Relaxed structures: I4mm Pb2ZrTiO6(100) [perovskite (110)] on I-42d CuGaSe2(110)

2 cells of Pb2ZrTiO6(100) on 2 of CuGaSe2(110), with [001] along [1-10]; the film is strained by −2.9% and −4.5% in the plane and +3.5% along its normal. The learned potential PET-MAD placed the film on the substrate, for up to three pairs of terminations. DFT then relaxed up to 6 Å on each side of the interface, with the rest of the substrate held and the rest of the film rigid, and the same atoms of each slab alone.

The strained slab of I4mm Pb2ZrTiO6(100) [perovskite (110)] alone (84 O, 28 Pb, 14 Ti and 14 Zr atoms), relaxed in r2SCAN+rVV10:
140
Lattice="4.6083 6.4309 0 -8.9742 6.4309 0 0 0 34.56" pbc="T T F"
Pb -1.624 8.617 6.798
Pb -4.632 5.356 7.344
O 0.307 9.392 7.5
O -2.042 10.748 7.515
O -2.108 6.689 8.006
O -6.676 9.497 8.1
O -6.033 6.775 8.642
O -1.815 3.882 8.721
Pb 0.257 2.345 8.894
O 0.485 6.815 8.92
Pb 2.481 5.241 9.045
Ti -1.096 5.668 9.054
Zr 1.358 8.749 9.102
Ti -5.455 8.586 9.212
O -4.358 10.235 9.225
Zr -2.846 11.617 9.179
O 0.522 4.292 10.088
O -4.129 7.782 10.347
O -8.497 6.529 10.35
O -1.873 1.468 10.509
O -4.174 3.08 10.577
O -1.701 5.987 10.72
O -6.484 8.918 10.661
O -1.897 11.026 10.763
O 2.803 5.264 11.529
Zr -3.155 7.025 11.847
Zr 1.363 3.753 11.928
Ti 3.691 7.03 11.852
Pb -2.17 3.831 12.023
Pb -6.651 6.915 12.018
O -1.705 8.54 12.022
Pb -4.244 10.205 12.035
Ti -0.784 10.186 12.028
Pb 0.155 7.066 12.082
O 0.309 2.046 12.215
O -4.093 5.228 12.168
O -4.034 12.389 13.168
O 0.512 9.265 13.252
O -1.75 6.2 13.434
O 2.719 7.556 13.394
O -6.237 9.416 13.434
O 0.43 4.573 13.519
O -4.057 7.789 13.519
O -1.679 10.867 13.538
O -1.793 3.735 14.836
O -6.28 6.95 14.836
Pb 0.09 2.208 14.876
Pb 2.34 5.283 14.886
Pb -4.397 5.423 14.876
Ti -0.869 5.392 14.88
O 0.465 6.825 14.93
Pb -2.147 8.498 14.886
Ti -5.356 8.607 14.88
Zr 1.44 8.581 14.881
O -4.022 10.041 14.93
Zr -3.047 11.797 14.881
O 0.411 4.511 16.223
O -4.076 7.727 16.223
O -1.773 6.145 16.341
O -6.26 9.36 16.341
O -1.81 1.377 16.374
O -6.297 4.593 16.374
O -4.117 2.966 16.459
O -8.605 6.181 16.459
Pb -2.208 3.675 17.827
Zr 1.38 3.758 17.822
O 2.755 5.342 17.777
Pb -6.695 6.89 17.827
Zr -3.107 6.973 17.822
Pb 0.15 7.031 17.817
Ti 3.678 7 17.821
O -1.732 8.558 17.777
Pb -4.337 10.246 17.817
Ti -0.809 10.215 17.821
O 0.405 2.002 17.871
O -4.082 5.218 17.871
O 0.472 9.334 19.164
O -4.015 12.55 19.164
O -1.834 1.322 19.282
O -6.321 4.537 19.282
O -1.75 6.2 19.315
O -6.237 9.416 19.315
O 0.43 4.573 19.4
O -4.057 7.789 19.4
O -1.793 3.735 20.718
O -6.28 6.95 20.718
Pb 0.09 2.208 20.758
Pb 2.34 5.283 20.768
Pb -4.397 5.423 20.758
Ti -0.869 5.392 20.762
O 0.465 6.825 20.812
Pb -2.147 8.498 20.768
Ti -5.356 8.607 20.762
Zr 1.44 8.581 20.762
O -4.022 10.041 20.812
Zr -3.047 11.797 20.762
O 0.411 4.511 22.105
O -4.076 7.727 22.105
O -1.773 6.145 22.223
O -6.26 9.36 22.223
O -1.81 1.377 22.256
O -4.117 2.966 22.341
O -6.297 4.593 22.256
O -8.605 6.181 22.341
Pb -2.192 3.719 23.634
O 2.741 5.382 23.628
Pb -6.679 6.934 23.634
Pb 0.25 7.16 23.607
O -1.746 8.597 23.628
Pb -4.237 10.376 23.607
Zr 1.423 3.784 23.723
Zr -3.064 6.999 23.723
O 0.4 2.028 23.763
O -4.088 5.243 23.763
Ti 3.648 7.052 23.773
Ti -0.839 10.268 23.773
O 0.146 4.797 24.956
O -4.341 8.012 24.956
O 0.469 9.291 24.974
O -4.018 12.507 24.974
O 2.707 7.74 25.193
O -1.78 10.955 25.193
O -2.053 6.397 25.502
O -6.54 9.613 25.502
Ti -0.624 5.284 26.516
Ti -5.111 8.5 26.516
Pb 0.355 2.232 26.698
O -2 3.944 26.726
Pb -4.132 5.447 26.698
O -6.487 7.159 26.726
Zr 1.292 8.752 26.675
Zr -3.195 11.967 26.675
Pb 2.536 5.317 26.757
O 0.233 6.994 26.849
Pb -1.951 8.532 26.757
O -4.254 10.209 26.849
O -0.108 0.086 27.747
O -4.595 3.302 27.747
O 0.504 4.434 27.652
O -3.983 7.65 27.652
